Relaxed structures from a DFT study of an adlayer of CH3C on Si-terminated TaSi2(10-12)

They can include metastable forms and reference structures, such as a clean host or a free molecule. Learned potentials proposed many of the starting structures, and made any amorphous part.

A slab (C28H42Si60Ta27), relaxed in rev-vdW-DF2 with the first 45 atoms held:
157
Lattice="14.3049 0 0 -4.6427 10.6756 0 0 0 25" pbc="T T F"
Si 10.787 1.638 6
Si 6.519 2.264 6.038
Si -0.298 5.197 6
Si 9.74 5.822 6.038
Si 2.923 8.755 6
Si -1.344 9.381 6.038
Si 13.721 0.529 6.488
Si 2.636 4.087 6.488
Si 5.857 7.646 6.488
Ta 8.317 0.564 6.88
Si 4.068 1.101 6.86
Ta 11.538 4.123 6.88
Si 7.289 4.66 6.86
Ta 0.454 7.681 6.88
Si 10.509 8.218 6.86
Ta 0.257 3.004 7.31
Ta 3.478 6.563 7.31
Ta 6.698 10.121 7.31
Ta 1.67 0.107 7.74
Ta 4.891 3.665 7.74
Ta 8.112 7.224 7.74
Si 9.069 3.049 7.759
Si -2.015 6.607 7.759
Si 1.205 10.166 7.759
Si 12.182 1.921 8.132
Si 1.098 5.48 8.132
Si 4.319 9.038 8.132
Si 6.761 2.045 8.581
Si 2.493 2.671 8.62
Si 9.981 5.604 8.581
Si 5.714 6.229 8.62
Si -1.103 9.162 8.581
Si 8.935 9.788 8.62
Si 9.695 0.936 9.069
Si -1.389 4.494 9.069
Si 1.831 8.053 9.069
Si 0.042 1.508 9.442
Si 3.263 5.067 9.442
Si 6.483 8.625 9.442
Ta 4.291 0.971 9.461
Ta 7.512 4.53 9.461
Ta 10.733 8.088 9.461
Ta 10.536 3.411 9.891
Ta -0.548 6.97 9.891
Ta 2.672 10.528 9.891
Si 5.048 3.43 10.3
Ta 0.861 4.051 10.311
Si 8.254 7.027 10.337
Si -2.806 10.573 10.292
Ta 11.916 0.558 10.42
Ta 4.06 7.597 10.415
Si 8.188 2.341 10.65
Si 11.37 5.88 10.697
Si 0.28 9.462 10.739
Si 9.148 9.582 11.146
Si 4.924 10.143 11.149
Si 2.71 2.424 11.161
Si 1.644 6.526 11.233
Si 12.82 3.096 11.291
Si 5.96 5.992 11.296
Si 5.665 1.32 11.572
Si -2.152 8.438 11.62
Si 8.914 4.904 11.651
Ta 0.317 1.37 11.967
Ta 3.5 4.791 11.997
Si -0.758 5.468 11.966
Ta 6.8 8.468 12.138
Si 2.412 8.925 12.074
Si 10.392 1.954 12.303
Ta 3.293 0.22 12.498
Ta 6.547 3.711 12.496
Ta 9.794 7.353 12.479
Ta 7.959 1.191 12.859
Ta 11.204 4.441 13.013
Si 4.048 7.169 13.027
Ta 0.058 7.992 12.958
Si 11.96 0.268 13.139
Si -3.675 9.797 13.074
Si 7.554 6.156 13.315
Si 4.53 2.612 13.521
Si 1.834 2.88 13.486
Si -2.046 6.839 13.534
Si 4.741 9.813 13.498
Si 5.684 0.18 13.743
Si 8.804 3.622 13.732
Si 1.246 5.628 13.736
Si -0.891 2.992 13.787
C 8.14 7.891 13.776
C 2.741 9.84 13.758
C 3.147 5.801 13.941
C 10.122 0.73 14.012
C 13.424 1.092 14.002
C 5.247 8.153 14.007
C -0.384 9.821 14.192
C 6.222 1.908 14.272
C 10.719 6.366 14.284
C 3.12 2.042 14.484
C 0.621 3.952 14.502
C 7.427 4.735 14.452
C 11.868 3.661 14.719
C 0.536 7.079 14.717
H 4.836 5.427 15.227
H 2.747 8.169 15.181
C 8.279 8.384 15.197
C 2.665 9.264 15.191
C 3.745 5.349 15.262
C -0.295 0.702 15.361
H 3.524 4.289 15.438
H 9.318 8.665 15.387
H 7.656 9.269 15.385
H -4.477 10.379 15.383
C 10.139 1.167 15.458
H 9.96 2.252 15.546
C 5.462 7.926 15.501
C -1.145 9.576 15.494
H -2.059 10.181 15.55
H 0.515 1.386 15.637
H -1.477 8.527 15.553
H 6.15 7.105 15.711
H 1.708 9.497 15.68
C 6.534 2.004 15.773
C 10.482 6.37 15.772
H 3.456 9.675 15.837
H 9.334 0.679 16.032
H 11.091 0.939 15.966
C 3.191 1.795 15.974
H 7.564 2.332 15.968
C 0.725 3.996 16.038
C 7.218 4.869 15.961
H 9.535 5.882 16.045
H 8.034 7.643 15.969
H 4.52 7.677 16.002
H 5.853 8.819 16.01
H 3.389 5.916 16.141
H 13.266 0.718 16.178
H 4.057 1.182 16.249
C 11.893 3.529 16.204
C 0.575 7.112 16.212
H 10.46 7.393 16.179
H 6.437 1.014 16.252
H 5.859 2.675 16.322
H 6.191 4.668 16.295
H 7.469 5.878 16.317
H 11.283 5.853 16.311
H 2.298 1.307 16.391
H 1.715 4.327 16.378
H -0.569 9.779 16.413
H 3.306 2.746 16.522
H 0.536 3.021 16.506
H 7.871 4.193 16.532
H 0.002 4.694 16.471
H 12.315 2.582 16.575
H 10.883 3.64 16.633
H -1.795 4.327 16.648
H -0.328 6.641 16.644
H 1.436 6.572 16.636
H 0.603 8.135 16.61

A slab (C28H42Si60Ta27), relaxed in rev-vdW-DF2 with the first 45 atoms held:
157
Lattice="14.3049 0 0 -4.6427 10.6756 0 0 0 25" pbc="T T F"
Si 10.787 1.638 6
Si 6.519 2.264 6.038
Si -0.298 5.197 6
Si 9.74 5.822 6.038
Si 2.923 8.755 6
Si -1.344 9.381 6.038
Si 13.721 0.529 6.488
Si 2.636 4.087 6.488
Si 5.857 7.646 6.488
Ta 8.317 0.564 6.88
Si 4.068 1.101 6.86
Ta 11.538 4.123 6.88
Si 7.289 4.66 6.86
Ta 0.454 7.681 6.88
Si 10.509 8.218 6.86
Ta 0.257 3.004 7.31
Ta 3.478 6.563 7.31
Ta 6.698 10.121 7.31
Ta 1.67 0.107 7.74
Ta 4.891 3.665 7.74
Ta 8.112 7.224 7.74
Si 9.069 3.049 7.759
Si -2.015 6.607 7.759
Si 1.205 10.166 7.759
Si 12.182 1.921 8.132
Si 1.098 5.48 8.132
Si 4.319 9.038 8.132
Si 6.761 2.045 8.581
Si 2.493 2.671 8.62
Si 9.981 5.604 8.581
Si 5.714 6.229 8.62
Si -1.103 9.162 8.581
Si 8.935 9.788 8.62
Si 9.695 0.936 9.069
Si -1.389 4.494 9.069
Si 1.831 8.053 9.069
Si 0.042 1.508 9.442
Si 3.263 5.067 9.442
Si 6.483 8.625 9.442
Ta 4.291 0.971 9.461
Ta 7.512 4.53 9.461
Ta 10.733 8.088 9.461
Ta 10.536 3.411 9.891
Ta -0.548 6.97 9.891
Ta 2.672 10.528 9.891
Si 5.076 3.459 10.296
Si 8.248 7.033 10.333
Si -2.815 10.551 10.294
Ta 11.929 0.538 10.428
Ta 0.885 4.045 10.377
Ta 4.043 7.62 10.431
Si 8.202 2.338 10.649
Si 11.377 5.864 10.678
Si 0.306 9.451 10.713
Si 2.802 2.423 11.039
Si 9.203 9.593 11.228
Si 4.904 10.168 11.169
Si 12.871 3.009 11.258
Si 5.934 6.019 11.326
Si 1.615 6.536 11.265
Si 5.706 1.352 11.521
Si 8.892 4.931 11.632
Si -2.162 8.445 11.55
Ta 3.497 4.819 11.971
Si -0.822 5.556 11.982
Ta 6.79 8.499 12.1
Si 2.351 8.906 12.121
Ta 0.493 1.29 12.154
Si 10.386 2.032 12.289
Ta 3.318 0.228 12.387
Ta 9.733 7.378 12.472
Ta 6.456 3.729 12.59
Ta 7.943 1.236 12.877
Ta 11.186 4.505 12.914
Ta -0.092 8.059 12.913
Si 11.895 0.365 13.144
Si 3.915 7.143 13.094
Si 1.697 3.395 13.226
Si 4.192 2.589 13.323
Si 7.479 6.165 13.322
Si -3.411 9.557 13.32
Si 4.719 9.819 13.529
Si 5.688 0.291 13.652
Si -1.032 3.068 13.688
Si 8.814 3.673 13.701
C 2.447 1.757 13.833
C 8.111 7.851 13.752
C 2.728 9.894 13.766
Si 0.916 5.888 13.918
C 10.065 0.772 14.029
C 2.825 5.92 14.03
C 5.173 8.121 14.012
C 13.252 1.257 14.119
Si -2.085 6.74 14.109
C -0.334 9.896 14.133
C 5.881 2.054 14.273
C 0.445 4.091 14.439
C 7.423 4.743 14.466
C -3.325 8.109 14.477
C 11.489 5.062 14.805
C -0.3 7.031 14.844
C 8.047 8.613 15.041
H 7.138 9.214 15.112
H 8.881 9.316 15.051
H 4.533 5.243 15.233
C 2.636 9.383 15.227
C 2.072 1.473 15.272
C 3.436 5.29 15.293
H 2.43 8.301 15.262
C 10.11 1.342 15.436
H 3.099 4.246 15.428
H 1.975 0.402 15.48
H 1.104 1.907 15.481
H 10.699 2.276 15.465
C 5.36 7.811 15.505
C 13.377 0.91 15.624
C -0.625 9.988 15.619
H 6.131 7.056 15.691
H 9.104 1.576 15.823
C 6.026 2.25 15.784
H 3.564 9.571 15.789
H 1.85 9.892 15.801
H -0.082 0.258 15.876
H 4.425 7.427 15.93
H -1.591 9.524 15.866
H 3.985 0.343 15.982
H 12.478 0.401 15.991
H 2.783 1.901 16
C 0.431 4.12 15.984
C 7.365 4.941 15.98
H 8.109 8.012 15.96
C 10.636 8.027 15.969
H 7.078 2.308 16.096
H 5.533 3.167 16.136
H 5.624 8.691 16.111
H 10.563 0.641 16.159
H 3.162 5.829 16.221
H 9.895 7.248 16.199
H 0.132 9.481 16.223
H 13.477 1.808 16.252
H -0.558 4.441 16.331
C 11.275 4.883 16.276
H 7.938 5.839 16.271
H 5.582 1.415 16.35
H 1.161 4.83 16.397
H 6.345 5.072 16.377
C -0.144 7.179 16.354
H 10.271 8.97 16.401
H 0.641 3.163 16.472
H 7.815 4.104 16.534
H 10.212 5.059 16.515
H -2.771 7.765 16.55
H 11.489 3.842 16.578
H 0.876 7.511 16.622
H -0.836 7.896 16.807
H 11.866 5.546 16.927
H -0.305 6.236 16.89

A slab (C30H45Si60Ta27), relaxed in rev-vdW-DF2 with the first 45 atoms held:
162
Lattice="14.3049 0 0 -4.6427 10.6756 0 0 0 25" pbc="T T F"
Si 10.787 1.638 6
Si 6.519 2.264 6.038
Si -0.298 5.197 6
Si 9.74 5.822 6.038
Si 2.923 8.755 6
Si -1.344 9.381 6.038
Si 13.721 0.529 6.488
Si 2.636 4.087 6.488
Si 5.857 7.646 6.488
Ta 8.317 0.564 6.88
Si 4.068 1.101 6.86
Ta 11.538 4.123 6.88
Si 7.289 4.66 6.86
Ta 0.454 7.681 6.88
Si 10.509 8.218 6.86
Ta 0.257 3.004 7.31
Ta 3.478 6.563 7.31
Ta 6.698 10.121 7.31
Ta 1.67 0.107 7.74
Ta 4.891 3.665 7.74
Ta 8.112 7.224 7.74
Si 9.069 3.049 7.759
Si -2.015 6.607 7.759
Si 1.205 10.166 7.759
Si 12.182 1.921 8.132
Si 1.098 5.48 8.132
Si 4.319 9.038 8.132
Si 6.761 2.045 8.581
Si 2.493 2.671 8.62
Si 9.981 5.604 8.581
Si 5.714 6.229 8.62
Si -1.103 9.162 8.581
Si 8.935 9.788 8.62
Si 9.695 0.936 9.069
Si -1.389 4.494 9.069
Si 1.831 8.053 9.069
Si 0.042 1.508 9.442
Si 3.263 5.067 9.442
Si 6.483 8.625 9.442
Ta 4.291 0.971 9.461
Ta 7.512 4.53 9.461
Ta 10.733 8.088 9.461
Ta 10.536 3.411 9.891
Ta -0.548 6.97 9.891
Ta 2.672 10.528 9.891
Si 5.054 3.442 10.313
Ta 0.866 4.039 10.32
Si 8.245 7.015 10.297
Ta 4.045 7.607 10.407
Si -2.814 10.581 10.381
Ta 11.929 0.52 10.473
Si 8.168 2.326 10.644
Si 11.386 5.876 10.643
Si 0.273 9.475 10.754
Si 2.678 2.409 11.23
Si 9.215 9.559 11.175
Si 4.912 10.133 11.19
Si 5.96 6.009 11.315
Si 1.605 6.478 11.281
Si 12.888 3.038 11.355
Si -2.135 8.447 11.498
Si 5.722 1.328 11.568
Si 8.888 4.923 11.616
Si -0.83 5.517 11.928
Si 10.294 2.135 12.001
Ta 3.503 4.774 11.986
Ta 6.833 8.456 12.064
Si 2.351 8.849 12.086
Ta 0.306 1.224 12.221
Ta 9.783 7.315 12.353
Ta 6.593 3.712 12.504
Ta 3.315 0.249 12.584
Ta 11.158 4.5 12.789
Ta 8.038 1.174 12.889
Ta -0.082 8.002 12.934
Si 4.034 7.123 13.009
Si 7.582 6.148 13.327
Si 11.623 0.816 13.367
Si 2.051 3.075 13.537
Si 4.656 2.595 13.595
Si -3.038 9.002 13.558
Si 4.719 9.723 13.558
Si 5.815 0.194 13.686
Si 8.888 3.587 13.729
C 8.211 7.849 13.67
C 2.781 9.751 13.744
C 1.374 0.099 13.792
Si 1.126 5.749 13.8
Si -1.058 3.264 13.878
C 5.329 8.046 13.915
C 2.984 5.936 13.965
Si -1.828 6.34 14.227
C -0.212 9.812 14.211
C 10 0.535 14.35
C 13.038 1.507 14.31
C 6.347 1.902 14.296
C 0.628 3.978 14.393
C 7.519 4.721 14.452
C 3.276 2.356 14.708
C 11.95 4.531 14.709
C -3.111 7.577 14.657
H 9.073 9.451 14.741
C -0.082 6.822 14.821
C 8.228 8.765 14.857
H 7.334 9.406 14.882
H 1.761 8.388 15.108
C 2.591 9.101 15.139
C 1.299 0.336 15.284
H 4.628 5.35 15.287
C 3.536 5.485 15.309
C 5.638 7.804 15.398
H 1.102 1.385 15.485
H 6.491 7.136 15.549
H 3.474 8.556 15.484
H 3.125 4.509 15.558
C -0.484 9.754 15.699
H 2.211 0.061 15.805
C 12.955 1.215 15.825
C 6.66 2.074 15.786
H 8.296 8.281 15.84
H -4.145 10.44 15.767
C 9.839 0.731 15.852
C 0.675 3.889 15.945
H 4.796 7.348 15.925
H 5.865 8.732 15.941
H -1.369 9.14 15.918
H 2.374 9.855 15.912
H 7.717 2.306 15.957
C 7.39 4.947 15.96
H 3.989 0.062 16.136
H 12.93 0.149 16.085
C 11.467 4.353 16.14
H 3.269 6.168 16.138
C 10.653 7.525 16.084
H 8.834 0.421 16.174
H 12.025 1.635 16.216
H 9.947 1.787 16.152
C 3.447 2.247 16.211
H 9.786 6.853 16.173
H 6.456 1.143 16.343
H 0.996 2.9 16.285
H 6.068 2.862 16.266
H 10.501 4.86 16.278
H 6.348 4.982 16.319
H 7.857 5.904 16.251
C 0.057 6.919 16.341
H 0.349 9.319 16.262
H -0.551 1.668 16.418
H 11.294 3.292 16.36
H -0.311 4.068 16.389
H 1.371 4.606 16.396
H 10.554 0.144 16.455
H 4.366 1.725 16.486
H 10.351 8.507 16.472
H 7.904 4.178 16.551
H 2.62 1.762 16.745
H 3.554 3.247 16.667
H 1.045 7.303 16.651
H -0.064 5.949 16.834
H -2.887 7.135 16.776
H -0.695 7.576 16.793
H 12.155 4.735 16.915

A slab (C30H45Si60Ta27), relaxed in rev-vdW-DF2 with the first 45 atoms held:
162
Lattice="14.3049 0 0 -4.6427 10.6756 0 0 0 25" pbc="T T F"
Si 10.787 1.638 6
Si 6.519 2.264 6.038
Si -0.298 5.197 6
Si 9.74 5.822 6.038
Si 2.923 8.755 6
Si -1.344 9.381 6.038
Si 13.721 0.529 6.488
Si 2.636 4.087 6.488
Si 5.857 7.646 6.488
Ta 8.317 0.564 6.88
Si 4.068 1.101 6.86
Ta 11.538 4.123 6.88
Si 7.289 4.66 6.86
Ta 0.454 7.681 6.88
Si 10.509 8.218 6.86
Ta 0.257 3.004 7.31
Ta 3.478 6.563 7.31
Ta 6.698 10.121 7.31
Ta 1.67 0.107 7.74
Ta 4.891 3.665 7.74
Ta 8.112 7.224 7.74
Si 9.069 3.049 7.759
Si -2.015 6.607 7.759
Si 1.205 10.166 7.759
Si 12.182 1.921 8.132
Si 1.098 5.48 8.132
Si 4.319 9.038 8.132
Si 6.761 2.045 8.581
Si 2.493 2.671 8.62
Si 9.981 5.604 8.581
Si 5.714 6.229 8.62
Si -1.103 9.162 8.581
Si 8.935 9.788 8.62
Si 9.695 0.936 9.069
Si -1.389 4.494 9.069
Si 1.831 8.053 9.069
Si 0.042 1.508 9.442
Si 3.263 5.067 9.442
Si 6.483 8.625 9.442
Ta 4.291 0.971 9.461
Ta 7.512 4.53 9.461
Ta 10.733 8.088 9.461
Ta 10.536 3.411 9.891
Ta -0.548 6.97 9.891
Ta 2.672 10.528 9.891
Si 5.078 3.446 10.309
Si 8.268 7.013 10.334
Si -2.826 10.58 10.288
Ta 11.968 0.549 10.394
Ta 0.863 4.07 10.39
Ta 4.061 7.599 10.41
Si 8.188 2.291 10.716
Si 11.375 5.886 10.682
Si 0.3 9.473 10.719
Si 2.788 2.457 11.089
Si 9.217 9.54 11.194
Si 4.94 10.088 11.155
Si 5.959 5.991 11.34
Si 1.625 6.566 11.286
Si 12.818 3.133 11.363
Si -2.04 8.404 11.434
Si 5.651 1.321 11.555
Si 8.869 4.919 11.625
Ta 0.253 1.253 12.011
Ta 3.51 4.859 11.959
Si -0.846 5.607 12.008
Si 2.441 8.984 12.047
Si 10.288 2.133 12.138
Ta 6.835 8.428 12.137
Ta 3.151 0.331 12.461
Ta 9.823 7.405 12.465
Ta 6.572 3.663 12.577
Ta 11.074 4.572 12.854
Ta 7.861 1.044 13.049
Ta 0.064 8.106 12.959
Si 11.904 0.615 13.088
Si 4.025 7.309 13.056
C -3.612 10.19 13.146
Si 1.764 3.055 13.282
Si 7.586 6.083 13.329
Si 4.387 2.656 13.403
Si 5.255 10.059 13.533
Si -2.416 8.813 13.666
Si 5.312 0.163 13.758
Si 1.239 5.792 13.796
C 8.187 7.793 13.785
C 2.037 9.614 13.753
Si -1.1 3.266 13.876
Si 8.868 3.488 13.911
C 3.109 5.918 13.95
C 5.226 8.29 14.042
C 12.928 1.511 14.307
C 5.984 1.858 14.301
C 2.933 2.061 14.303
C 0.586 4.055 14.325
C -0.837 9.735 14.35
Si -1.58 6.187 14.354
C 7.427 4.654 14.479
C -3.069 7.306 14.494
C -3.964 10.345 14.63
C 8.749 1.748 14.742
C 12.025 4.453 14.779
H 9.289 10.157 14.778
H 0.923 0.682 14.942
C 0.127 6.86 14.861
H 4.831 5.31 15.135
C 3.738 5.341 15.22
C 8.121 8.276 15.211
C 2.468 9.196 15.152
H 2.526 8.106 15.267
H 7.474 9.157 15.288
H -3.438 9.677 15.344
H 3.421 4.302 15.355
H 3.445 9.615 15.418
C 5.337 7.936 15.529
H 9.099 8.559 15.582
H 5.92 7.029 15.716
C 12.915 1.154 15.801
C 2.928 1.868 15.801
C 6.08 2.097 15.816
C 0.625 3.941 15.87
H 7.738 7.545 15.93
H 4.341 7.745 15.943
C -1.031 9.623 15.876
H 1.763 9.568 15.911
H 12.398 0.205 16.012
H 10.32 0.977 15.967
C 7.308 4.854 15.994
C 10.807 7.188 15.977
H 3.782 1.278 16.138
C 9.285 1.356 16.073
H 7.052 2.472 16.128
H 11.033 3.082 16.091
C 11.382 4.118 16.116
H 3.477 5.886 16.145
H 9.875 6.622 16.1
H -1.253 8.585 16.146
H 5.766 8.744 16.138
H 2.022 1.393 16.206
H 5.328 2.815 16.176
H 0.497 2.904 16.204
H -0.398 1.065 16.267
H 3.01 2.831 16.331
H 1.564 4.306 16.306
H -0.189 4.524 16.317
H 10.487 4.723 16.314
H 7.766 5.802 16.314
C 0.5 7.02 16.347
H -1.853 10.23 16.266
H 5.922 1.161 16.382
H 12.395 1.93 16.377
H 6.271 4.852 16.367
H 8.699 0.523 16.503
H 10.669 8.159 16.478
H -0.14 9.916 16.454
H 7.842 4.079 16.562
H 1.411 6.455 16.6
H -2.735 6.67 16.585
H 0.689 8.051 16.658
H 9.32 2.168 16.819
H 12.057 4.221 16.988
H -0.288 6.633 17.015

A slab (C30H45Si60Ta27), relaxed in rev-vdW-DF2 with the first 45 atoms held:
162
Lattice="14.3049 0 0 -4.6427 10.6756 0 0 0 25" pbc="T T F"
Si 10.787 1.638 6
Si 6.519 2.264 6.038
Si -0.298 5.197 6
Si 9.74 5.822 6.038
Si 2.923 8.755 6
Si -1.344 9.381 6.038
Si 13.721 0.529 6.488
Si 2.636 4.087 6.488
Si 5.857 7.646 6.488
Ta 8.317 0.564 6.88
Si 4.068 1.101 6.86
Ta 11.538 4.123 6.88
Si 7.289 4.66 6.86
Ta 0.454 7.681 6.88
Si 10.509 8.218 6.86
Ta 0.257 3.004 7.31
Ta 3.478 6.563 7.31
Ta 6.698 10.121 7.31
Ta 1.67 0.107 7.74
Ta 4.891 3.665 7.74
Ta 8.112 7.224 7.74
Si 9.069 3.049 7.759
Si -2.015 6.607 7.759
Si 1.205 10.166 7.759
Si 12.182 1.921 8.132
Si 1.098 5.48 8.132
Si 4.319 9.038 8.132
Si 6.761 2.045 8.581
Si 2.493 2.671 8.62
Si 9.981 5.604 8.581
Si 5.714 6.229 8.62
Si -1.103 9.162 8.581
Si 8.935 9.788 8.62
Si 9.695 0.936 9.069
Si -1.389 4.494 9.069
Si 1.831 8.053 9.069
Si 0.042 1.508 9.442
Si 3.263 5.067 9.442
Si 6.483 8.625 9.442
Ta 4.291 0.971 9.461
Ta 7.512 4.53 9.461
Ta 10.733 8.088 9.461
Ta 10.536 3.411 9.891
Ta -0.548 6.97 9.891
Ta 2.672 10.528 9.891
Si 5.077 3.447 10.307
Si 8.271 7.011 10.333
Si -2.823 10.582 10.299
Ta 11.963 0.548 10.386
Ta 0.863 4.068 10.382
Ta 4.06 7.595 10.407
Si 8.195 2.291 10.72
Si 11.373 5.886 10.686
Si 0.303 9.475 10.72
Si 2.786 2.458 11.089
Si 4.934 10.081 11.147
Si 9.205 9.531 11.163
Si 5.957 5.993 11.336
Si 1.622 6.56 11.286
Si 12.82 3.121 11.357
Si -2.048 8.41 11.445
Si 5.658 1.326 11.553
Si 8.878 4.922 11.632
Ta 0.248 1.246 12.02
Ta 3.507 4.855 11.957
Si -0.841 5.602 11.991
Si 2.441 8.983 12.047
Si 10.296 2.128 12.143
Ta 6.836 8.434 12.128
Ta 3.169 0.344 12.471
Ta 9.827 7.408 12.476
Ta 6.576 3.672 12.564
Ta 11.092 4.555 12.873
Ta 7.876 1.047 13.048
Ta 0.064 8.101 12.955
Si 11.897 0.579 13.061
Si 4.015 7.296 13.053
C -3.559 10.288 13.218
Si 1.781 3.032 13.29
Si 7.576 6.093 13.319
Si 4.41 2.665 13.409
Si 5.243 10.035 13.526
Si -2.409 8.858 13.679
Si 5.334 0.168 13.764
Si 1.233 5.772 13.79
C 8.19 7.8 13.772
C 2.069 9.629 13.754
Si -1.096 3.243 13.857
Si 8.86 3.526 13.907
C 3.099 5.911 13.952
C 5.227 8.265 14.032
C 12.905 1.487 14.283
C 6.012 1.868 14.294
C 2.968 2.064 14.317
C 0.588 4.025 14.327
Si -1.597 6.244 14.308
C -0.8 9.742 14.357
C 7.429 4.678 14.481
C -3.073 7.366 14.509
C 8.8 1.787 14.706
C -3.911 10.422 14.703
C 12.013 4.481 14.772
H 9.359 10.158 14.842
C 0.122 6.842 14.855
H 0.886 0.777 15.021
H 4.832 5.326 15.131
C 3.739 5.336 15.216
C 8.108 8.287 15.193
C 2.494 9.215 15.158
H 3.443 4.289 15.342
H 2.558 8.125 15.273
H 7.416 9.132 15.268
H 3.463 9.648 15.44
H -3.339 9.793 15.414
C 5.337 7.915 15.521
H 9.076 8.621 15.546
H 5.938 7.021 15.713
C 12.832 1.105 15.766
C 2.988 1.87 15.816
C 6.124 2.11 15.806
H 10.122 0.561 15.874
C 0.664 3.918 15.869
H 7.775 7.543 15.922
H 4.342 7.704 15.93
C -0.977 9.62 15.886
H 1.777 9.577 15.911
H 12.675 0.038 15.961
C 9.403 1.398 16.005
C 7.306 4.875 15.996
C 10.793 7.239 15.985
H 3.852 1.283 16.134
H 7.096 2.498 16.101
H 3.469 5.868 16.147
H 9.932 6.566 16.104
H -1.229 8.587 16.149
H 5.744 8.731 16.134
H 2.094 1.389 16.236
H 11.97 1.604 16.221
H 5.369 2.819 16.176
H 0.571 2.879 16.207
C 11.628 4.277 16.236
H 3.078 2.831 16.347
H 1.606 4.3 16.281
H -0.147 4.484 16.341
H 7.75 5.829 16.317
C 0.507 6.993 16.337
H -1.772 10.248 16.297
H 5.985 1.172 16.375
H -0.592 1.4 16.354
H 10.561 4.5 16.402
H 6.27 4.855 16.37
H 10.529 8.197 16.456
H -0.069 9.879 16.452
H 9.904 2.202 16.564
H 11.802 3.249 16.566
H 7.853 4.107 16.562
H 1.406 6.41 16.588
H -2.705 6.838 16.62
H 0.722 8.021 16.641
H 8.607 0.988 16.656
H -2.104 4.904 16.938
H -0.285 6.63 17.014

A slab (C30H45Si60Ta27), relaxed in rev-vdW-DF2 with the first 45 atoms held:
162
Lattice="14.3049 0 0 -4.6427 10.6756 0 0 0 25" pbc="T T F"
Si 10.787 1.638 6
Si 6.519 2.264 6.038
Si -0.298 5.197 6
Si 9.74 5.822 6.038
Si 2.923 8.755 6
Si -1.344 9.381 6.038
Si 13.721 0.529 6.488
Si 2.636 4.087 6.488
Si 5.857 7.646 6.488
Ta 8.317 0.564 6.88
Si 4.068 1.101 6.86
Ta 11.538 4.123 6.88
Si 7.289 4.66 6.86
Ta 0.454 7.681 6.88
Si 10.509 8.218 6.86
Ta 0.257 3.004 7.31
Ta 3.478 6.563 7.31
Ta 6.698 10.121 7.31
Ta 1.67 0.107 7.74
Ta 4.891 3.665 7.74
Ta 8.112 7.224 7.74
Si 9.069 3.049 7.759
Si -2.015 6.607 7.759
Si 1.205 10.166 7.759
Si 12.182 1.921 8.132
Si 1.098 5.48 8.132
Si 4.319 9.038 8.132
Si 6.761 2.045 8.581
Si 2.493 2.671 8.62
Si 9.981 5.604 8.581
Si 5.714 6.229 8.62
Si -1.103 9.162 8.581
Si 8.935 9.788 8.62
Si 9.695 0.936 9.069
Si -1.389 4.494 9.069
Si 1.831 8.053 9.069
Si 0.042 1.508 9.442
Si 3.263 5.067 9.442
Si 6.483 8.625 9.442
Ta 4.291 0.971 9.461
Ta 7.512 4.53 9.461
Ta 10.733 8.088 9.461
Ta 10.536 3.411 9.891
Ta -0.548 6.97 9.891
Ta 2.672 10.528 9.891
Si 5.036 3.474 10.298
Ta 0.875 4.034 10.324
Si 8.252 7.023 10.283
Si -2.82 10.552 10.332
Ta 11.927 0.557 10.41
Ta 4.053 7.644 10.436
Si 8.21 2.336 10.641
Si 11.37 5.849 10.721
Si 0.314 9.453 10.718
Si 2.746 2.397 11.139
Si 9.215 9.588 11.14
Si 4.921 10.165 11.108
Si 12.83 3.01 11.215
Si 1.662 6.548 11.242
Si 5.953 6.038 11.276
Si 5.726 1.343 11.477
Si -2.122 8.392 11.479
Si 8.901 4.902 11.632
Si -0.838 5.506 11.967
Ta 3.514 4.83 12.113
Ta 6.845 8.536 12.119
Si 2.362 8.906 12.114
Ta 0.379 1.238 12.216
Si 10.419 2.117 12.319
Ta 9.741 7.334 12.31
Ta 3.329 0.181 12.434
Ta 6.474 3.764 12.518
Ta 7.911 1.33 12.897
Ta -0.041 8.052 12.922
Si 1.209 3.717 13.001
Si 4.267 7.333 13.03
Si 11.877 0.318 13.117
Ta 11.073 4.523 13.051
Si 7.501 6.263 13.235
Si 4.33 2.538 13.284
Si 4.712 9.971 13.44
Si 5.689 0.252 13.608
Si -1.179 2.937 13.633
Si -2.965 8.852 13.602
Si 1.529 6.022 13.671
C 8.319 7.941 13.706
C 2.781 9.944 13.695
C -3.135 10.658 13.704
Si 8.654 3.647 13.83
C 10.068 0.907 13.943
C 2.796 3.273 13.984
C 5.387 8.402 13.996
C 13.182 1.176 14.108
C 3.299 6.232 14.077
C -0.215 9.796 14.211
C 5.992 2.01 14.252
C 7.144 4.855 14.337
Si -1.368 6.161 14.264
C -2.641 7.437 14.727
C -1.623 4.338 14.752
C 10.006 4.439 14.807
C 0.308 6.734 14.851
C 1.816 0.645 15.031
H 2.861 0.976 15.07
H 1.223 1.555 15.135
C 8.6 8.341 15.126
H 2.039 8.568 15.205
H 9.602 8.78 15.188
C 2.633 9.485 15.159
C 10.144 1.358 15.394
H 10.867 2.176 15.524
C 2.749 3.514 15.479
C 5.769 8.364 15.466
H 7.931 9.098 15.523
C 13.364 0.822 15.588
C 3.605 6.308 15.57
H 3.6 9.317 15.643
H 6.447 7.543 15.71
C -0.473 9.777 15.713
H 9.331 10.607 15.74
H 9.17 1.716 15.763
C 6.111 2.103 15.781
H 3.683 3.96 15.838
H 1.909 4.159 15.789
C 6.852 4.962 15.822
H 4.637 6.05 15.811
H 8.593 7.488 15.823
H 6.269 9.296 15.761
H 2.139 10.242 15.784
H 1.651 0.021 15.924
H 3.437 7.324 15.93
H 2.634 2.574 16.032
H 5.786 4.824 16.03
H -1.401 9.252 15.961
H 10.441 0.531 16.06
H 12.399 0.634 16.078
H 7.144 2.282 16.118
H 4.918 8.265 16.145
H 4.09 0.104 16.162
H -0.464 1.627 16.163
H 5.483 2.888 16.218
C -1.424 4.072 16.241
H 2.953 5.69 16.187
H 7.137 5.936 16.247
C -3.009 7.498 16.212
H 5.792 1.169 16.266
C 9.882 4.587 16.283
H 0.328 9.261 16.251
H -0.368 3.811 16.435
H 7.368 4.208 16.425
C 0.54 6.852 16.352
H 10.379 6.944 16.431
H 9.124 5.343 16.538
H 12.271 3.236 16.62
H 1.412 7.464 16.623
H -3.172 8.522 16.584
H 9.566 3.658 16.792
H 10.809 4.913 16.758
H 0.71 5.86 16.806
H -2.226 7.052 16.845
H -1.631 4.946 16.876
H -0.319 7.295 16.874
